Relaxed surfaces of Mo5Mn6Si8 (Pnma)

Miller indices refer to the conventional cell with roughly a = 12.9 Å, b = 4.9 Å, c = 15.5 Å. A slab's termination, or an adsorbate's site, needn't be the most stable one. Unless it was free, the lattice is the bulk crystal's, which may come from another functional.

A (100) slab (24 Mn, 20 Mo and 32 Si atoms, net moment 62.6 μB), relaxed in r2SCAN:
76
Lattice="4.8593 0 0 0 15.6312 0 0 0 27.5619" pbc="T T F"
Si 1.215 11.718 7.308
Si 1.215 6.918 8.022
Mo 1.215 9.35 8.028
Si 3.644 0.154 8.07
Mo 3.644 10.955 8.25
Mn 0.002 13.68 8.169
Mn 2.428 13.68 8.169
Si 1.215 3.091 8.474
Mn 3.644 2.498 8.803
Mo 3.644 7.796 8.866
Mo 1.215 0.642 9.032
Mn 2.441 5.111 9.007
Mn 4.848 5.111 9.007
Mn 1.215 11.709 9.807
Si 2.459 9.685 10.126
Si 4.83 9.685 10.126
Si 3.644 12.572 10.054
Si 1.215 14.037 10.269
Mo 1.215 7.4 10.624
Mo 3.644 15.167 10.588
Si 3.644 6.236 10.824
Si 0.013 1.872 10.887
Si 2.416 1.872 10.887
Si 1.215 4.82 11.058
Mn 3.644 3.896 11.284
Mo 3.644 8.467 12.044
Mn 1.215 10.178 12.073
Mn 0.017 12.874 12.061
Mn 2.413 12.874 12.061
Mo 1.215 15.61 12.176
Si 3.644 10.901 12.708
Mo 1.215 3.082 12.842
Mn 0 5.915 12.975
Mn 2.43 5.915 12.975
Mo 3.644 1.487 13.147
Si 1.215 8.052 13.138
Si 3.644 14.618 13.113
Si 3.644 3.91 13.712
Si 1.215 11.722 13.85
Si 1.215 1.013 14.449
Si 3.644 7.58 14.424
Mo 1.215 14.144 14.415
Mn 0 9.716 14.587
Mn 2.429 9.716 14.587
Mo 3.644 12.549 14.72
Si 1.215 4.73 14.854
Mo 3.644 0.021 15.386
Mn 2.446 2.757 15.501
Mn 4.843 2.757 15.501
Mn 3.644 5.453 15.489
Mo 1.215 7.164 15.517
Mn 1.215 11.735 16.278
Si 3.644 10.811 16.504
Si 1.215 9.395 16.738
Si 2.443 13.76 16.675
Si 4.846 13.76 16.675
Mo 3.644 8.231 16.938
Mo 1.215 0.464 16.974
Si 3.644 1.594 17.293
Si 0.03 5.946 17.436
Si 2.4 5.946 17.436
Si 1.215 3.059 17.508
Mn 3.644 3.922 17.755
Mo 3.644 14.99 18.53
Mn 0.011 10.52 18.555
Mn 2.419 10.52 18.555
Mo 1.215 7.835 18.696
Mn 1.215 13.134 18.759
Si 3.644 12.54 19.088
Mo 1.215 4.676 19.312
Mn 2.431 1.952 19.393
Mn 4.858 1.952 19.393
Mo 3.644 6.282 19.534
Si 3.644 8.714 19.54
Si 1.215 15.477 19.492
Si 3.644 3.913 20.254

A (001) slab (24 Mn, 20 Mo and 32 Si atoms, net moment 65.7 μB), relaxed in r2SCAN:
76
Lattice="4.8593 0 0 0 13.0207 0 0 0 30.2017" pbc="T T F"
Si 3.644 0.038 7.23
Mn 3.644 10.637 7.176
Si 1.215 7.457 8.141
Mo 1.215 12.2 8.24
Si 1.215 3.897 8.302
Mn 2.431 1.764 8.423
Mn 4.858 1.764 8.423
Mn 3.644 8.078 8.665
Si 0.033 10.13 9.235
Si 2.397 10.13 9.235
Si 3.644 3.65 9.417
Mn 0.016 5.735 9.389
Mn 2.414 5.735 9.389
Mo 3.644 12.399 9.701
Si 1.215 0.708 10.204
Mo 1.215 8.245 10.576
Mo 1.215 3.316 10.796
Si 3.644 7.173 10.969
Mo 3.644 1.652 11.119
Mo 1.215 11.386 11.217
Si 1.215 5.861 11.487
Mo 3.644 9.726 11.572
Mo 3.644 4.752 11.853
Si 3.644 12.339 12.177
Mo 1.215 0.608 12.656
Si 1.215 9.447 12.792
Si 2.457 2.832 13.066
Si 4.832 2.832 13.066
Mn 2.43 7.304 13.122
Mn 4.859 7.304 13.122
Mn 1.215 4.771 13.585
Mn 0.011 11.256 13.921
Mn 2.418 11.256 13.921
Si 3.644 9.226 14.181
Mo 3.644 0.909 14.283
Si 3.644 5.398 14.293
Si 1.215 0.022 15.075
Mn 1.215 2.443 15.094
Si 1.215 6.533 15.127
Mn 1.215 8.953 15.107
Mo 3.644 7.419 15.918
Si 3.644 11.909 15.909
Si 3.644 2.715 16.021
Mn 0.011 4.746 16.28
Mn 2.418 4.746 16.28
Mn 1.215 11.281 16.617
Mn 2.43 0.793 17.079
Mn 4.859 0.793 17.079
Si 2.457 9.342 17.136
Si 4.832 9.342 17.136
Si 1.215 2.937 17.409
Mo 1.215 7.118 17.546
Si 3.644 5.828 18.025
Mo 3.644 11.262 18.348
Mo 3.644 3.215 18.63
Si 1.215 12.371 18.714
Mo 1.215 4.875 18.985
Mo 3.644 8.163 19.083
Si 3.644 0.663 19.233
Mo 1.215 9.826 19.406
Mo 1.215 1.734 19.626
Si 1.215 7.219 19.998
Mo 3.644 5.889 20.501
Si 3.644 10.161 20.784
Mn 0.016 12.245 20.813
Mn 2.414 12.245 20.813
Si 0.033 3.62 20.966
Si 2.397 3.62 20.966
Mn 3.644 1.568 21.537
Mn 2.431 8.274 21.779
Mn 4.858 8.274 21.779
Si 1.215 10.408 21.899
Mo 1.215 5.69 21.962
Si 1.215 0.947 22.061
Mn 3.644 4.126 23.026
Si 3.644 6.548 22.971
